Relaxed point defects in PrInO3 (Pnma)

Each is one defect in a periodic cell, named by the atoms that it adds and removes. Nearby atoms may have rearranged, and its site needn't be the most stable one. Unless it was free, the lattice is the bulk crystal's, which may come from another functional.

One interstitial In atom (In17O48Pr16, charge +1), loosely relaxed in r2SCAN:
81
Lattice="0 0 11.3531 -5.9579 -8.2049 5.6765 5.9579 -8.2049 5.6765" pbc="T T T"
Pr -0.274 -1.972 2.867
O 0.941 -3.941 3.199
O -2.276 -3.705 4.777
O -0.3 -6.244 4.859
In 0.724 -4.468 5.21
In -5.859 -8.136 5.773
Pr 3.419 -6.384 5.79
Pr -2.605 -5.98 5.827
In -0.961 -2.791 6.162
O 1.866 -7.908 6.745
O -4.197 -7.502 6.89
O 1.885 -4.982 6.864
O 0.533 -1.573 6.964
O -1.179 -7.655 7.365
O 4.865 -7.777 7.544
O -1.226 -4.578 7.464
O -2.794 -10.21 7.801
O 3.343 -10.269 7.91
Pr 0.332 -6.152 8.397
In 2.958 -12.287 8.529
Pr -0.485 -10.242 8.521
In -3.011 -8.153 8.506
In 2.974 -4.181 8.511
In 3.002 -8.268 8.587
Pr -0.313 -1.975 9.059
O 2.689 -6.27 9.223
O -3.277 -6.102 9.186
O 0.96 -11.806 9.557
O 1.118 -8.747 9.584
O 1.183 -3.673 9.606
O -4.72 -8.819 9.782
O -1.811 -8.695 10.157
O -2.059 -11.816 10.286
O -1.833 -3.547 10.311
O 4.232 -8.975 10.435
O -0.28 -14.367 10.693
O -0.305 -6.135 10.674
Pr 2.196 -10.245 11.184
In -0.181 -12.314 11.318
In -0.103 -8.153 11.284
Pr -3.22 -10.077 11.417
Pr 3.36 -6.206 11.438
Pr -2.656 -6.025 11.448
In 0.027 -4.14 11.398
O 0.302 -2.048 11.917
O -0.04 -10.238 11.968
O 1.955 -4.606 12.212
O 1.751 -7.787 12.404
O 1.686 -12.638 12.485
O -4.143 -7.434 12.548
O -1.287 -7.741 13.009
O -1.269 -4.693 13.02
O -1.246 -12.885 13.051
O 4.716 -7.463 13.117
O 3.487 -10.247 13.305
O -2.728 -10.275 13.653
Pr 0.338 -6.257 13.922
Pr 0.375 -14.24 14.082
In 2.965 -4.13 14.095
In 2.973 -12.244 14.222
In 3.014 -8.208 14.16
In -3.003 -8.135 14.245
Pr -0.406 -10.263 14.32
O 2.615 -6.165 14.914
O -3.289 -6.102 14.931
O 1.231 -8.777 15.235
O 1.175 -11.784 15.284
O -4.652 -8.693 15.477
O -1.755 -11.867 15.86
O -1.739 -8.782 15.869
O 4.154 -8.663 16.002
O -0.274 -14.34 16.342
Pr -3.258 -10.345 16.87
In -0.002 -12.3 17.011
Pr 2.562 -10.232 17.013
In 0 -8.209 16.987
In 0.064 -16.276 17.134
O 0.208 -10.245 17.646
O 1.798 -12.662 18.125
O -1.144 -12.673 18.787
Pr 0.363 -14.222 19.785

One interstitial In atom (In17O48Pr16, charge +2, atomic moments summing to 0.8 μB), loosely relaxed in r2SCAN:
81
Lattice="0 0 11.3531 -5.9579 -8.2049 5.6765 5.9579 -8.2049 5.6765" pbc="T T T"
Pr -0.277 -1.984 2.829
O 1.258 -3.464 3.918
O -2.125 -3.728 4.712
O -0.364 -6.331 4.791
In 0.423 -4.594 5.453
In -5.884 -8.143 5.745
Pr 3.393 -6.357 5.787
Pr -2.653 -6.059 5.768
In -1.104 -2.602 6.15
O 1.832 -7.854 6.757
O -4.184 -7.559 6.85
O 0.575 -1.652 6.829
O 1.862 -4.903 6.865
O -1.185 -7.673 7.347
O -1.156 -4.597 7.365
O 4.848 -7.793 7.527
O -2.785 -10.229 7.823
O 3.303 -10.247 7.922
Pr 0.34 -6.22 8.441
In 2.962 -12.297 8.507
Pr -0.479 -10.274 8.531
In -2.997 -8.159 8.494
In 2.982 -4.153 8.514
In 3.002 -8.242 8.577
Pr -0.275 -1.985 9.021
O 2.68 -6.255 9.245
O -3.242 -6.113 9.179
O 1.026 -11.814 9.558
O 1.09 -8.715 9.568
O -4.775 -8.699 9.69
O 1.229 -3.646 9.669
O -1.854 -11.797 10.228
O -1.824 -8.71 10.169
O -1.818 -3.556 10.271
O 4.241 -9.008 10.442
O -0.286 -14.381 10.687
O -0.301 -6.13 10.702
Pr 2.147 -10.249 11.085
Pr -3.282 -10.199 11.237
In -0.123 -8.176 11.307
In -0.13 -12.344 11.351
Pr -2.647 -6.023 11.442
In 0.017 -4.123 11.383
Pr 3.322 -6.139 11.487
O 0.297 -2.037 11.9
O 0.028 -10.247 11.997
O 1.742 -12.683 12.439
O 1.752 -7.777 12.4
O -4.169 -7.415 12.527
O 1.783 -4.664 12.486
O -1.278 -7.663 13.006
O -1.239 -12.918 13.068
O 4.715 -7.511 13.09
O -1.14 -4.548 13.14
O 3.432 -10.259 13.31
O -2.71 -10.287 13.52
Pr 0.352 -6.258 13.904
Pr 0.383 -14.293 14.095
In 2.989 -12.281 14.184
In -3.005 -8.183 14.169
In 2.998 -8.211 14.159
In 2.967 -4.137 14.191
Pr -0.407 -10.287 14.317
O 2.595 -6.167 14.919
O -3.289 -6.118 14.876
O 1.164 -11.839 15.241
O 1.241 -8.818 15.247
O -4.669 -8.677 15.422
O -1.762 -8.796 15.838
O -1.804 -11.849 15.9
O 4.157 -8.686 15.973
O -0.331 -14.325 16.329
Pr -3.26 -10.281 16.897
In -0.007 -12.306 16.997
Pr 2.572 -10.251 17.001
In -0.009 -8.254 16.979
In 0.083 -16.244 17.096
O 0.216 -10.269 17.643
O 1.837 -12.642 18.078
O -1.18 -12.715 18.758
Pr 0.352 -14.239 19.784

O in place of one Pr atom (In16O49Pr15, charge +1, atomic moments summing to 1.7 μB), loosely relaxed in r2SCAN:
80
Lattice="0 0 11.3531 -5.9579 -8.2049 5.6765 5.9579 -8.2049 5.6765" pbc="T T T"
Pr -0.329 -2.15 2.99
O 1.199 -3.703 3.981
O -1.763 -3.569 4.546
O -0.237 -6.164 5.025
Pr 3.189 -6.162 5.565
In 0.019 -0.085 5.648
In 0.005 -8.205 5.723
In 0.006 -4.123 5.724
Pr -2.581 -6.162 5.778
O 0.306 -2.092 6.388
O -3.972 -7.9 6.558
O 1.867 -7.704 6.799
O 1.857 -4.63 6.808
O 4.778 -7.309 7.426
O -1.164 -4.584 7.448
O -1.157 -7.749 7.453
O 3.331 -10.18 7.835
O -2.711 -10.261 7.873
In 2.972 -12.289 8.512
In -3.119 -8.154 8.512
Pr 0.231 -6.164 8.515
Pr -0.408 -10.212 8.624
In 2.89 -8.204 8.596
In 2.891 -4.124 8.596
Pr -0.407 -2.115 8.626
O -3.011 -6.165 9.18
O 2.606 -6.165 9.264
O 1.153 -11.787 9.536
O -4.73 -8.903 9.688
O 1.14 -8.758 9.666
O 1.149 -3.564 9.672
O -1.818 -8.735 10.241
O 4.178 -8.73 10.207
O -1.814 -3.586 10.234
O -1.821 -11.934 10.328
O -0.33 -14.367 10.622
O -0.264 -6.162 10.797
In 0.099 -12.389 11.294
Pr -3.308 -10.3 11.253
Pr 2.607 -10.303 11.276
In -0.045 -8.265 11.383
Pr -2.626 -6.163 11.44
In -0.045 -4.062 11.382
Pr 3.268 -6.161 11.519
O 0.224 -1.964 12.046
O 0.229 -10.362 12.051
O 1.981 -12.636 12.241
O 1.782 -7.777 12.438
O -4.15 -7.715 12.446
O 1.776 -4.552 12.446
O 4.779 -7.695 13.028
O -1.185 -13.225 13.1
O -1.174 -7.749 13.13
O -1.177 -4.577 13.127
O -2.624 -10.352 13.507
O 3.25 -10.264 13.546
O -0.609 -14.369 13.666
Pr 0.333 -6.161 14.078
In 2.841 -12.379 14.188
In -2.986 -8.244 14.188
In 2.985 -8.241 14.163
Pr -0.328 -10.181 14.346
O 2.691 -6.165 14.671
O -3.259 -6.166 14.871
O -4.81 -8.739 15.207
O 1.196 -8.623 15.331
O 1.234 -11.63 15.368
O -1.774 -11.801 15.881
O -1.768 -8.757 15.902
O 4.136 -8.591 16.006
O -0.28 -14.367 16.585
Pr 2.656 -10.228 16.933
In 0.021 -12.242 17.004
Pr -3.352 -10.229 16.953
In -5.858 -8.14 16.969
O 0.311 -10.236 17.739
O 1.802 -12.828 18.132
O -1.18 -12.828 18.709
Pr 0.393 -14.369 19.688
In -2.973 -12.289 19.842

O in place of one Pr atom (In16O49Pr15, charge -1), loosely relaxed in r2SCAN:
80
Lattice="0 0 11.3531 -5.9579 -8.2049 5.6765 5.9579 -8.2049 5.6765" pbc="T T T"
Pr -0.342 -2.123 2.994
O 1.176 -3.712 3.94
O -1.768 -3.574 4.543
O -0.268 -6.163 4.984
In -5.88 -8.115 5.63
Pr 3.236 -6.159 5.59
In 0.007 -8.196 5.705
In 0.007 -4.13 5.705
Pr -2.602 -6.163 5.767
O 0.297 -2.092 6.34
O -3.981 -7.883 6.556
O 1.82 -7.677 6.801
O 1.814 -4.656 6.811
O -1.173 -7.721 7.422
O 4.727 -7.361 7.367
O -1.172 -4.601 7.423
O 3.322 -10.181 7.84
O -2.746 -10.23 7.885
In -2.971 -12.272 8.506
In 2.973 -12.292 8.517
In -3.115 -8.141 8.507
Pr 0.254 -6.164 8.485
Pr -0.41 -10.25 8.587
In 2.916 -8.181 8.571
In 2.918 -4.148 8.571
Pr -0.41 -2.076 8.587
O -3.063 -6.164 9.208
O 2.587 -6.166 9.285
O 1.191 -11.729 9.586
O 1.132 -8.733 9.628
O 1.142 -3.588 9.635
O -4.734 -8.884 9.684
O -1.805 -8.743 10.236
O 4.171 -8.719 10.219
O -1.799 -3.582 10.231
O -1.86 -11.921 10.378
O -0.315 -14.367 10.545
O -0.267 -6.163 10.777
In 0.08 -12.415 11.309
Pr -3.319 -10.273 11.263
Pr 2.596 -10.301 11.273
In -5.943 -8.221 11.307
In -0.026 -8.268 11.367
Pr -2.602 -6.161 11.447
In -0.025 -4.06 11.368
Pr 3.311 -6.161 11.487
O 0.229 -10.352 12.06
O 0.226 -1.975 12.06
O 1.974 -12.653 12.243
O -4.081 -7.766 12.42
O 1.827 -7.785 12.413
O 1.821 -4.548 12.424
O -1.221 -13.173 13.052
O -1.145 -7.751 13.127
O -1.151 -4.58 13.123
O 4.851 -7.915 13.198
O -2.634 -10.35 13.515
O 3.211 -10.298 13.562
O -0.608 -14.372 13.664
Pr 0.364 -6.163 14.06
In 2.845 -12.389 14.186
In 2.988 -8.258 14.179
In -2.984 -8.24 14.194
Pr -0.34 -10.205 14.346
O 2.723 -6.165 14.667
O -3.294 -6.165 14.848
O -4.772 -8.798 15.256
O 1.171 -8.608 15.287
O 1.228 -11.645 15.365
O -1.785 -11.816 15.896
O -1.77 -8.755 15.9
O 4.098 -8.61 16.05
O -0.314 -14.366 16.936
Pr 2.644 -10.258 16.94
Pr -3.365 -10.232 16.947
In 0.017 -12.307 16.986
O 0.3 -10.234 17.694
O 1.87 -12.773 18.106
O -1.108 -12.615 18.88
Pr 0.359 -14.369 19.576

O in place of one Pr atom (In16O49Pr15, charge -3), loosely relaxed in r2SCAN:
80
Lattice="0 0 11.3531 -5.9579 -8.2049 5.6765 5.9579 -8.2049 5.6765" pbc="T T T"
Pr -0.352 -2.025 2.935
O 1.136 -3.691 3.898
O -1.782 -3.526 4.548
O -0.318 -6.125 5.002
In 0.002 -8.187 5.719
In -5.86 -8.124 5.682
In -0.026 -4.056 5.675
Pr -2.6 -6.123 5.817
Pr 3.314 -6.025 5.769
O 0.287 -2.027 6.358
O -3.844 -7.944 6.473
O 1.728 -7.561 6.841
O 1.746 -4.549 6.804
O 4.333 -7.743 7.143
O -1.174 -7.668 7.441
O -1.185 -4.543 7.428
O -2.733 -10.231 7.827
O 3.241 -10.238 7.892
O 5.665 -7.852 7.869
Pr 0.293 -6.087 8.426
In -2.991 -12.27 8.493
In 2.965 -12.291 8.545
In -3.102 -8.152 8.495
Pr -0.428 -10.274 8.645
In 2.864 -8.192 8.598
Pr -0.404 -2.057 8.622
O -3.1 -6.154 9.171
O 2.602 -6.141 9.274
O 1.14 -11.788 9.626
O 1.167 -3.603 9.607
O 1.131 -8.765 9.664
O -4.646 -8.937 9.752
O -1.832 -11.814 10.248
O -1.809 -8.729 10.245
O 4.107 -8.663 10.293
O -1.822 -3.632 10.262
O -0.293 -14.373 10.604
O -0.275 -6.153 10.724
Pr -3.299 -10.274 11.307
Pr 2.576 -10.287 11.286
In -5.923 -8.186 11.285
In 0.022 -12.382 11.416
In -0.026 -8.212 11.372
Pr -2.628 -6.133 11.417
In 0.007 -4.094 11.359
Pr 3.39 -6.184 11.467
O 0.255 -2.049 11.996
O 0.235 -10.261 12.056
O 1.983 -12.595 12.26
O 1.824 -4.621 12.433
O -4.106 -7.685 12.455
O 1.812 -7.713 12.456
O -1.356 -12.792 12.925
O 4.804 -7.793 13.132
O -1.159 -7.675 13.114
O -1.166 -4.599 13.107
O 3.215 -10.268 13.551
O -2.693 -10.234 13.58
Pr 0.39 -6.137 14.099
In 2.849 -12.353 14.198
In -2.947 -12.332 14.215
In -2.977 -8.179 14.208
In 2.996 -8.212 14.208
Pr -0.352 -10.217 14.333
O 2.728 -6.14 14.802
O -3.288 -6.141 14.897
O -4.78 -8.744 15.252
O 1.175 -8.612 15.308
O 1.265 -11.589 15.406
O -1.759 -11.774 15.92
O -1.714 -8.755 15.869
O 4.224 -8.772 15.889
O -0.257 -14.334 16.821
Pr -3.348 -10.211 16.896
In 0.038 -12.282 17.008
Pr 2.691 -10.228 16.951
O 0.333 -10.221 17.749
O 1.858 -12.782 18.138
O -1.13 -12.657 18.841
Pr 0.347 -14.349 19.624

O in place of one Pr atom (In16O49Pr15, charge -5), loosely relaxed in r2SCAN:
80
Lattice="0 0 11.3531 -5.9579 -8.2049 5.6765 5.9579 -8.2049 5.6765" pbc="T T T"
In 2.95 -4.092 2.87
Pr -0.422 -1.951 2.965
O 1.092 -3.631 3.884
O -1.759 -3.396 4.484
O -0.453 -6.151 4.92
In -0.066 -4.135 5.649
In -5.905 -8.163 5.714
In -0.063 -8.169 5.652
Pr -2.816 -6.155 5.854
Pr 3.43 -6.151 5.863
O -3.879 -8.174 6.339
O 0.216 -2.052 6.332
O 1.8 -7.744 6.653
O 1.795 -4.556 6.657
O 4.65 -7.826 7.284
O -1.181 -7.747 7.419
O -1.186 -4.555 7.416
O 3.193 -10.253 7.84
O -4.112 -6.152 7.832
O -2.789 -10.213 7.926
In 2.904 -8.179 8.462
In -3.182 -7.934 8.513
In 2.907 -4.129 8.461
In 2.905 -12.262 8.587
Pr -0.494 -10.203 8.608
Pr -0.486 -2.113 8.615
Pr 0.049 -6.149 8.66
O 2.546 -6.156 9.141
O 1.026 -11.793 9.493
O -2.222 -6.155 9.493
O 1.106 -8.67 9.61
O 1.103 -3.656 9.612
O -4.711 -8.837 9.723
O -1.805 -11.792 10.232
O 4.128 -8.598 10.22
O -1.813 -8.768 10.283
O -1.808 -3.544 10.277
O -0.241 -14.362 10.613
O -0.057 -6.157 11.052
Pr -3.361 -10.31 11.23
Pr 2.615 -10.175 11.339
In -5.946 -8.187 11.334
In 0.054 -12.351 11.386
In -0.047 -8.257 11.406
Pr 3.328 -6.151 11.371
In -0.049 -4.055 11.415
Pr -2.529 -6.156 11.673
O 2.078 -12.337 12.011
O 0.254 -10.237 12.063
O 0.247 -2.075 12.072
O 1.849 -7.746 12.446
O -4.151 -7.698 12.484
O 1.84 -4.571 12.454
O -1.312 -12.686 12.952
O 4.747 -7.78 13.119
O -1.208 -7.713 13.167
O -1.214 -4.611 13.167
O -2.767 -10.256 13.515
O 3.176 -10.284 13.61
Pr 0.375 -6.161 14.054
In 2.774 -12.58 14.189
In 2.96 -8.206 14.227
Pr -0.424 -10.34 14.311
In -3.057 -8.249 14.266
O -3.359 -6.156 14.864
O 2.672 -6.151 14.908
O -4.906 -8.773 15.205
O 1.089 -8.662 15.232
O 1.245 -11.666 15.387
O -1.759 -8.902 15.843
O -1.827 -11.905 15.884
O 4.153 -8.719 15.918
O -0.31 -14.353 16.771
Pr 2.601 -10.211 16.907
In 0.012 -12.315 16.998
Pr -3.354 -10.331 16.998
O 0.226 -10.251 17.682
O 1.814 -12.805 18.148
O -1.218 -12.707 18.783
Pr 0.309 -14.336 19.645

O in place of one Pr atom (In16O49Pr15, charge -2, atomic moments summing to 0.9 μB), loosely relaxed in r2SCAN:
80
Lattice="0 0 11.3531 -5.9579 -8.2049 5.6765 5.9579 -8.2049 5.6765" pbc="T T T"
Pr -0.342 -2.105 2.973
O 1.148 -3.735 3.902
O -1.781 -3.542 4.546
O -0.299 -6.145 4.987
In 0.011 -8.188 5.718
Pr 3.283 -6.048 5.66
In -0.012 -4.098 5.681
Pr -2.601 -6.124 5.79
O 0.298 -2.066 6.332
O -3.866 -7.922 6.478
O 1.802 -7.617 6.831
O 1.741 -4.613 6.804
O -1.157 -7.676 7.434
O -1.188 -4.539 7.424
O 4.428 -7.198 7.518
O 5.598 -7.886 7.702
O -2.731 -10.226 7.827
O 3.303 -10.165 7.858
In 2.962 -12.274 8.534
In -3.095 -8.154 8.487
Pr 0.265 -6.086 8.452
In 2.989 -4.155 8.527
Pr -0.429 -10.285 8.632
In 2.82 -8.199 8.639
Pr -0.399 -2.08 8.569
O -3.087 -6.165 9.183
O 2.537 -6.147 9.33
O 1.164 -11.767 9.626
O 1.158 -3.594 9.597
O -4.667 -8.936 9.722
O 1.115 -8.788 9.685
O -1.837 -11.83 10.246
O -1.805 -8.733 10.239
O -1.806 -3.581 10.237
O 4.137 -8.688 10.269
O -0.29 -14.368 10.588
O -0.288 -6.143 10.747
Pr -3.287 -10.273 11.297
Pr 2.576 -10.292 11.31
In -5.92 -8.212 11.294
In -0.007 -4.063 11.349
In 0.026 -12.392 11.408
In -0.032 -8.219 11.38
Pr -2.617 -6.137 11.432
Pr 3.346 -6.168 11.488
O 0.268 -2.015 12.02
O 0.23 -10.279 12.062
O 1.974 -12.609 12.271
O -4.092 -7.71 12.435
O 1.822 -7.742 12.447
O 1.817 -4.581 12.415
O -1.369 -12.834 12.915
O -1.164 -7.672 13.107
O -1.154 -4.55 13.122
O 4.852 -7.881 13.199
O -2.681 -10.258 13.562
O 3.213 -10.264 13.592
Pr 0.376 -6.132 14.072
In 2.844 -12.369 14.203
In -2.962 -8.192 14.197
In 2.998 -8.219 14.22
Pr -0.355 -10.238 14.337
O 2.731 -6.139 14.715
O -3.289 -6.146 14.873
O -4.765 -8.787 15.212
O 1.183 -8.633 15.311
O 1.243 -11.629 15.393
O -1.769 -11.812 15.909
O -1.721 -8.762 15.874
O 4.131 -8.597 16.08
O -0.278 -14.361 16.882
Pr -3.334 -10.234 16.897
Pr 2.647 -10.23 16.941
In -5.813 -8.129 16.926
In 0.025 -12.294 17
O 0.317 -10.226 17.737
O 1.868 -12.761 18.126
O -1.121 -12.651 18.844
Pr 0.365 -14.351 19.601
In -2.987 -12.257 19.825

O in place of one Pr atom (In16O49Pr15, charge -4, atomic moments summing to 0.9 μB), loosely relaxed in r2SCAN:
80
Lattice="0 0 11.3531 -5.9579 -8.2049 5.6765 5.9579 -8.2049 5.6765" pbc="T T T"
In 2.943 -4.1 2.846
Pr -0.419 -1.965 2.967
O 1.081 -3.665 3.866
O -1.764 -3.427 4.489
O -0.456 -6.151 4.943
In -0.058 -4.115 5.647
In -5.937 -8.175 5.709
Pr -2.752 -6.154 5.888
Pr 3.417 -6.155 5.868
O 0.244 -2.051 6.335
O -3.923 -8.098 6.429
O 1.789 -7.742 6.673
O 1.776 -4.576 6.686
O 4.647 -7.824 7.291
O -1.196 -7.746 7.396
O -1.202 -4.551 7.393
O 3.195 -10.26 7.858
O -2.775 -10.237 7.884
O -4.02 -6.15 8.135
In 2.913 -8.176 8.479
In -3.12 -8.095 8.517
In 2.914 -4.132 8.479
In 2.92 -12.284 8.578
Pr -0.465 -10.237 8.603
Pr 0.095 -6.144 8.573
Pr -0.462 -2.075 8.606
O 2.542 -6.156 9.151
O -2.26 -6.152 9.385
O 1.08 -11.759 9.561
O 1.108 -8.689 9.601
O 1.104 -3.635 9.602
O -4.701 -8.866 9.733
O -1.816 -11.804 10.225
O 4.122 -8.618 10.237
O -1.82 -8.778 10.255
O -1.816 -3.528 10.252
O -0.24 -14.36 10.629
O -0.149 -6.155 10.928
Pr -3.351 -10.319 11.254
Pr 2.575 -10.214 11.281
In 0.02 -12.339 11.385
In -0.043 -8.239 11.383
Pr 3.343 -6.155 11.36
In -0.045 -4.069 11.391
Pr -2.58 -6.156 11.615
O 2.033 -12.411 12.103
O 0.227 -10.233 12.055
O 0.228 -2.079 12.064
O 1.829 -7.719 12.426
O 1.823 -4.598 12.436
O -4.156 -7.686 12.495
O -1.318 -12.691 12.961
O 4.77 -7.792 13.135
O -1.231 -7.68 13.121
O -1.237 -4.644 13.119
O -2.768 -10.251 13.532
O 3.186 -10.267 13.56
Pr 0.374 -6.161 14.066
In 2.836 -12.411 14.194
In 2.948 -8.204 14.199
Pr -0.421 -10.326 14.312
In -3.043 -8.227 14.256
O -3.344 -6.155 14.905
O 2.679 -6.153 14.899
O 1.075 -8.629 15.211
O -4.865 -8.783 15.255
O 1.253 -11.634 15.403
O -1.765 -8.876 15.845
O -1.837 -11.888 15.907
O 4.143 -8.71 15.903
O -0.299 -14.354 16.753
Pr 2.609 -10.19 16.934
In 0.009 -16.393 17.007
In 0.009 -12.317 16.998
Pr -3.386 -10.29 16.954
In -0.057 -8.189 17.001
O 0.245 -10.254 17.687
O 1.806 -12.817 18.163
O -1.193 -12.704 18.803
Pr 0.303 -14.345 19.649

O in place of one In atom (In15O49Pr16, charge +1, atomic moments summing to 1.8 μB), loosely relaxed in r2SCAN:
80
Lattice="0 0 11.3531 -5.9579 -8.2049 5.6765 5.9579 -8.2049 5.6765" pbc="T T T"
Pr -0.306 -1.951 2.649
In -2.956 -4.094 2.866
O 1.159 -3.484 3.919
O -1.917 -3.704 4.7
O -0.267 -6.102 5.034
O -5.495 -7.677 5.639
In -0.051 -8.184 5.699
Pr -2.575 -5.991 5.714
In 0.011 -4.017 5.667
In 0.009 -0.047 5.674
Pr 3.394 -6.33 5.806
O 0.337 -2.024 6.441
O -4.351 -7.615 6.497
O 1.845 -4.634 6.718
O 1.736 -7.691 6.837
O -1.344 -7.564 7.326
O -1.186 -4.538 7.414
O 4.692 -7.788 7.53
O -2.74 -10.226 7.791
O 3.249 -10.277 7.883
Pr 0.34 -6.074 8.325
In 2.99 -4.138 8.487
Pr -0.358 -10.42 8.621
In -2.897 -8.234 8.607
In 2.889 -8.242 8.596
Pr -0.41 -1.968 8.791
O -3.282 -6.2 9.168
O 2.65 -6.177 9.215
O -4.842 -8.594 9.464
O 1.168 -3.622 9.541
O 1.106 -11.988 9.659
O 1.171 -8.889 9.662
O -1.745 -8.9 10.231
O -1.771 -11.944 10.274
O 4.108 -8.66 10.336
O -1.845 -3.626 10.295
O -0.32 -6.193 10.588
O 0.073 -14.588 10.858
Pr -3.324 -10.364 11.274
Pr 2.646 -10.24 11.318
In -0.002 -8.217 11.324
In 0.038 -4.181 11.319
In 0.006 -12.227 11.471
Pr 3.359 -6.175 11.462
Pr -2.618 -6.07 11.471
O 0.306 -2.16 11.857
O 0.315 -10.242 12.114
O -4.14 -7.65 12.397
O 1.811 -7.718 12.433
O 1.756 -12.843 12.544
O 1.789 -4.707 12.483
O -1.208 -12.985 13.03
O -1.168 -7.63 13.011
O 4.79 -7.696 13.119
O -1.174 -4.608 13.084
O -2.612 -10.286 13.486
O 3.243 -10.228 13.589
Pr 0.333 -14.448 14.136
In -2.899 -8.198 14.101
Pr 0.349 -6.148 14.114
In 2.969 -12.311 14.221
In 2.937 -8.171 14.175
In 2.944 -4.108 14.183
Pr -0.335 -10.235 14.382
O -3.205 -6.167 14.799
O 2.695 -6.14 14.889
O -4.689 -8.691 15.125
O 1.119 -8.622 15.285
O 1.195 -11.769 15.355
O -1.815 -11.8 15.906
O -1.785 -8.706 15.877
O 3.982 -8.6 15.968
O -0.276 -14.358 16.389
Pr -3.41 -10.214 16.831
In -0.029 -12.298 17.037
Pr 2.603 -10.242 16.96
O 0.268 -10.232 17.708
O 1.77 -12.801 18.181
O -1.154 -12.786 18.809
Pr 0.438 -14.39 19.707

O in place of one In atom (In15O49Pr16, charge -1), loosely relaxed in r2SCAN:
80
Lattice="0 0 11.3531 -5.9579 -8.2049 5.6765 5.9579 -8.2049 5.6765" pbc="T T T"
Pr -0.379 -1.959 2.928
O 1.183 -3.599 3.907
O -1.799 -3.63 4.552
O -0.305 -6.169 5.003
In 0.026 -4.131 5.623
In 0.019 -8.196 5.672
Pr -2.64 -6.188 5.762
Pr 3.491 -6.259 5.883
O 0.277 -2.042 6.252
O -3.949 -7.78 6.779
O 1.827 -7.764 6.771
O 1.82 -4.616 6.79
O -1.128 -4.53 7.436
O 4.695 -7.77 7.548
O -1.074 -7.742 7.46
O -2.652 -10.274 7.875
O 3.224 -10.289 7.897
Pr 0.371 -6.135 8.369
In -2.903 -8.19 8.548
Pr -0.373 -2.233 8.482
Pr -0.333 -10.296 8.557
In 2.943 -8.209 8.579
O -3.245 -6.129 9.175
O 2.615 -6.135 9.214
O 1.176 -11.82 9.603
O 1.161 -8.778 9.644
O -4.762 -8.679 9.615
O 1.186 -3.533 9.651
O -1.773 -11.713 10.219
O -1.786 -3.532 10.228
O -1.841 -8.669 10.331
O 4.077 -8.666 10.368
O -0.296 -0.743 10.517
O -0.314 -6.158 10.629
O -0.251 -14.218 10.841
Pr -3.362 -10.267 11.217
Pr 2.622 -10.31 11.211
In 0.004 -8.204 11.345
In -0.022 -12.225 11.401
Pr 3.378 -6.153 11.429
Pr -2.641 -6.148 11.425
In 0.015 -4.155 11.374
O 0.309 -10.239 12.096
O 0.384 -2.304 12.236
O 1.852 -12.792 12.43
O 1.782 -7.656 12.43
O -4.16 -7.681 12.484
O 1.818 -4.751 12.511
O 4.75 -7.604 13.041
O -1.089 -7.738 13.136
O -1.232 -4.769 13.055
O -1.167 -12.796 13.166
O -2.766 -10.204 13.524
O 3.283 -10.233 13.497
Pr 0.397 -14.561 13.819
In -2.914 -8.153 14.123
In 2.969 -8.198 14.089
Pr 0.418 -6.154 14.086
In -2.974 -12.283 14.237
In 2.932 -12.302 14.206
In -2.975 -4.143 14.173
In 2.998 -4.132 14.202
Pr -0.388 -10.232 14.355
O -3.348 -6.192 14.861
O 2.785 -6.195 14.931
O -5.238 -8.508 15.148
O 1.218 -11.666 15.318
O 1.233 -8.694 15.294
O -1.878 -8.629 15.922
O 4.248 -8.514 15.919
O -1.836 -11.7 15.968
O -0.275 -14.345 16.205
In 0.004 -16.346 17.017
In -0.002 -12.351 16.966
Pr 2.604 -10.283 16.985
Pr -3.465 -10.097 17.055
O 0.279 -10.256 17.646
O 1.874 -12.695 18.024
O -1.131 -12.793 18.767
Pr 0.24 -14.338 19.98

O in place of one In atom (In15O49Pr16, charge -3), loosely relaxed in r2SCAN:
80
Lattice="0 0 11.3531 -5.9579 -8.2049 5.6765 5.9579 -8.2049 5.6765" pbc="T T T"
Pr -0.397 -2.027 2.872
O 1.206 -3.589 3.911
O -1.817 -3.668 4.593
O -0.255 -6.123 5.021
In 0.04 -4.087 5.647
Pr -2.576 -6.146 5.754
Pr 3.411 -6.244 5.912
O 0.292 -2.028 6.264
O -3.935 -7.753 6.72
O 1.822 -4.603 6.823
O 1.731 -7.673 6.872
O -1.107 -7.675 7.411
O -1.133 -4.543 7.422
O 4.644 -7.769 7.545
O -2.634 -10.28 7.797
O 3.186 -10.307 7.975
Pr 0.373 -6.108 8.373
In -2.899 -8.214 8.5
Pr -0.325 -10.312 8.593
In 2.931 -8.206 8.61
Pr -0.286 -2.119 8.557
O -3.231 -6.158 9.158
O 2.63 -6.133 9.257
O -4.795 -8.702 9.491
O 1.206 -3.578 9.648
O 1.2 -11.747 9.715
O 1.172 -8.782 9.668
O -1.76 -11.729 10.244
O -1.732 -8.77 10.201
O -1.76 -3.604 10.247
O 4.113 -8.702 10.345
O -0.29 -6.161 10.638
O -0.249 -14.221 11.096
Pr -3.349 -10.225 11.205
Pr 2.651 -10.302 11.258
In 0.013 -8.206 11.357
Pr -2.601 -6.113 11.415
In 0.053 -4.161 11.388
In -0.026 -12.184 11.457
Pr 3.419 -6.156 11.476
O 0.292 -2.229 12.118
O 0.342 -10.206 12.154
O -3.987 -7.834 12.187
O 1.887 -12.765 12.441
O 1.813 -7.662 12.412
O 1.809 -4.769 12.533
O 4.751 -7.69 12.997
O -1.168 -7.594 13.026
O -1.194 -4.661 13.126
O -1.116 -12.761 13.256
O -2.618 -10.275 13.435
O 3.304 -10.233 13.564
Pr 0.403 -14.599 13.736
In -2.921 -8.194 14.055
In 2.925 -8.221 14.128
Pr 0.426 -6.16 14.107
In 2.963 -12.303 14.218
In -2.941 -12.288 14.271
Pr -0.391 -10.277 14.418
O -3.402 -6.191 14.858
O 2.862 -6.151 14.898
O -4.677 -8.741 14.997
O 1.019 -8.529 15.142
O 1.25 -11.672 15.373
O 4.998 -8.54 15.688
O -1.794 -8.614 15.885
O -1.838 -11.7 16.036
O -0.27 -14.346 16.182
O 3.588 -8.455 16.161
Pr -3.563 -9.961 16.909
In 0.041 -16.34 16.958
In 0.01 -12.386 17.037
In 0.025 -8.202 17.021
Pr 2.648 -10.407 17.067
O 0.329 -10.256 17.675
O 1.941 -12.684 18.007
O -1.049 -12.898 18.839
In -2.913 -12.314 19.847
In 2.914 -12.389 19.899
Pr 0.144 -14.769 20.292
